Relaxed structures: Cmcm DyCl3(010) on Fd-3m Si(110)

2 cells of DyCl3(010) on 3 of Si(110), with [100] along [1-10]; the film is strained by +1.7% and −3.7% in the plane and +0.6% along its normal. The learned potential PET-MAD placed the film on the substrate, for up to three pairs of terminations. DFT then relaxed up to 6 Å on each side of the interface, with the rest of the substrate held and the rest of the film rigid, and the same atoms of each slab alone.

The interface (48 Cl, 16 Dy, 6 H and 72 Si atoms), relaxed in r2SCAN+rVV10:
142
Lattice="3.8403 0 0 0 16.293 0 0 0 60.48" pbc="T T F"
H 0.008 2.223 6.842
H 1.932 4.58 6.842
H 0.008 7.654 6.842
H 1.932 10.011 6.842
H 0.008 13.085 6.842
H 1.932 15.443 6.842
Si 1.927 0.02 8.057
Si 0.008 1.355 8.058
Si 1.927 5.451 8.057
Si 0.008 6.786 8.058
Si 1.927 10.882 8.057
Si 0.008 12.217 8.058
Si 0.006 2.723 9.958
Si 1.927 4.077 9.956
Si 0.006 8.154 9.958
Si 1.927 9.508 9.956
Si 0.006 13.585 9.958
Si 1.927 14.939 9.956
Si 1.922 0.004 11.871
Si 0.004 1.359 11.87
Si 1.922 5.435 11.871
Si 0.004 6.79 11.87
Si 1.922 10.866 11.871
Si 0.004 12.221 11.87
Si 0 2.716 13.785
Si 1.92 4.073 13.785
Si 0 8.146 13.785
Si 1.92 9.504 13.785
Si 0 13.578 13.785
Si 1.92 14.935 13.785
Si 1.92 0 15.705
Si 0 1.358 15.705
Si 1.92 5.431 15.705
Si 0 6.789 15.705
Si 1.92 10.862 15.705
Si 0 12.22 15.705
Si 0 2.716 17.625
Si 1.92 4.073 17.625
Si 0 8.146 17.625
Si 1.92 9.504 17.625
Si 0 13.578 17.625
Si 1.92 14.935 17.625
Si 1.92 0 19.545
Si 0 1.358 19.545
Si 1.92 5.431 19.545
Si 0 6.789 19.545
Si 1.92 10.862 19.545
Si 0 12.22 19.545
Si 0 2.716 21.465
Si 1.92 4.073 21.465
Si 0 8.146 21.465
Si 1.92 9.504 21.465
Si 0 13.578 21.465
Si 1.92 14.935 21.465
Si 1.92 0 23.385
Si 0 1.358 23.385
Si 1.92 5.431 23.385
Si 0 6.789 23.385
Si 1.92 10.862 23.385
Si 0 12.22 23.385
Si 3.823 8.178 25.281
Si 1.907 9.528 25.301
Si 0.015 13.568 25.303
Si 1.936 14.922 25.291
Si 3.836 2.669 25.368
Si 1.908 4.064 25.351
Si 3.777 6.88 27.25
Si 1.955 10.86 27.23
Si 0.023 12.255 27.247
Si 0.032 1.284 27.307
Si 1.866 5.551 27.256
Si 1.958 16.222 27.262
Si 1.899 3.721 28.639
Si 3.593 8.725 28.667
Si 2.044 14.381 28.695
Si 3.827 2.595 29.281
Si 1.697 9.851 29.364
Si 0.115 13.25 29.413
Cl 0.258 7.543 31.934
Cl 0.252 15.699 31.994
Cl 2.174 4.967 32.648
Cl 2.166 1.953 32.706
Cl 2.191 10.116 32.75
Cl 2.172 13.124 32.738
Dy 2.18 7.54 33.785
Dy 2.171 15.688 33.825
Dy 0.25 3.458 34.013
Dy 0.261 11.623 34.071
Cl 0.249 0.913 35.143
Cl 0.256 6.022 35.089
Cl 0.264 9.033 35.133
Cl 0.254 14.183 35.161
Cl 2.171 3.483 35.853
Cl 2.18 11.608 35.91
Cl 2.174 7.539 37.869
Cl 2.174 15.686 37.869
Cl 0.253 1.956 38.607
Cl 0.254 4.969 38.608
Cl 0.253 10.102 38.607
Cl 0.254 13.116 38.608
Dy 0.254 7.536 39.709
Dy 0.254 15.683 39.709
Dy 2.174 3.462 39.936
Dy 2.174 11.609 39.936
Cl 2.174 0.895 41.037
Cl 2.174 6.03 41.037
Cl 2.174 9.041 41.037
Cl 2.174 14.176 41.037
Cl 0.253 3.457 41.775
Cl 0.253 11.603 41.775
Cl 0.254 7.539 43.803
Cl 0.254 15.686 43.803
Cl 2.173 1.956 44.541
Cl 2.174 4.969 44.542
Cl 2.173 10.102 44.541
Cl 2.174 13.116 44.542
Dy 2.174 7.536 45.643
Dy 2.174 15.683 45.643
Dy 0.254 3.462 45.87
Dy 0.254 11.609 45.87
Cl 0.254 0.895 46.971
Cl 0.254 6.03 46.971
Cl 0.254 9.041 46.971
Cl 0.254 14.176 46.971
Cl 2.174 3.457 47.709
Cl 2.174 11.603 47.709
Cl 2.175 7.535 49.697
Cl 2.175 15.682 49.697
Cl 0.254 1.956 50.465
Cl 0.254 4.965 50.463
Cl 0.254 10.102 50.465
Cl 0.254 13.111 50.463
Dy 0.251 7.534 51.526
Dy 0.251 15.681 51.526
Dy 2.173 3.461 51.819
Dy 2.173 11.608 51.819
Cl 2.176 0.882 52.898
Cl 2.176 6.038 52.9
Cl 2.176 9.028 52.898
Cl 2.176 14.185 52.9
Cl 0.253 3.459 53.646
Cl 0.253 11.605 53.646

The strained slab of Cmcm DyCl3(010) alone (48 Cl and 16 Dy atoms), relaxed in r2SCAN+rVV10:
64
Lattice="3.8403 0 0 0 16.293 0 0 0 35.84" pbc="T T F"
Cl 0.23 7.541 7.077
Cl 0.23 15.688 7.076
Cl 2.151 1.969 7.814
Cl 2.151 4.97 7.814
Cl 2.15 10.116 7.815
Cl 2.15 13.116 7.814
Dy 2.151 7.543 8.903
Dy 2.15 15.689 8.902
Dy 0.231 3.469 9.17
Dy 0.23 11.616 9.171
Cl 0.23 0.906 10.243
Cl 0.23 6.032 10.244
Cl 0.23 9.053 10.244
Cl 0.23 14.18 10.244
Cl 2.151 3.47 11.005
Cl 2.15 11.616 11.007
Cl 2.152 7.546 12.999
Cl 2.152 15.693 12.999
Cl 0.231 1.963 13.737
Cl 0.231 4.976 13.738
Cl 0.231 10.109 13.737
Cl 0.231 13.122 13.738
Dy 0.232 7.543 14.839
Dy 0.232 15.69 14.839
Dy 2.151 3.469 15.066
Dy 2.151 11.616 15.066
Cl 2.152 0.902 16.167
Cl 2.152 6.037 16.167
Cl 2.152 9.048 16.167
Cl 2.152 14.183 16.167
Cl 0.231 3.463 16.905
Cl 0.231 11.61 16.905
Cl 0.232 7.546 18.933
Cl 0.232 15.693 18.933
Cl 2.151 1.963 19.671
Cl 2.151 4.976 19.672
Cl 2.151 10.109 19.671
Cl 2.151 13.122 19.672
Dy 2.152 7.543 20.773
Dy 2.152 15.69 20.773
Dy 0.231 3.469 20.999
Dy 0.231 11.616 20.999
Cl 0.232 0.902 22.101
Cl 0.232 6.037 22.101
Cl 0.232 9.048 22.101
Cl 0.232 14.183 22.101
Cl 2.151 3.463 22.839
Cl 2.151 11.61 22.839
Cl 2.153 7.542 24.826
Cl 2.153 15.689 24.826
Cl 0.231 1.963 25.595
Cl 0.231 4.972 25.593
Cl 0.231 10.109 25.595
Cl 0.231 13.118 25.593
Dy 0.229 7.541 26.656
Dy 0.229 15.687 26.656
Dy 2.15 3.468 26.949
Dy 2.15 11.615 26.949
Cl 2.154 0.888 28.028
Cl 2.153 6.045 28.03
Cl 2.154 9.035 28.028
Cl 2.153 14.192 28.03
Cl 0.231 3.466 28.776
Cl 0.231 11.612 28.776
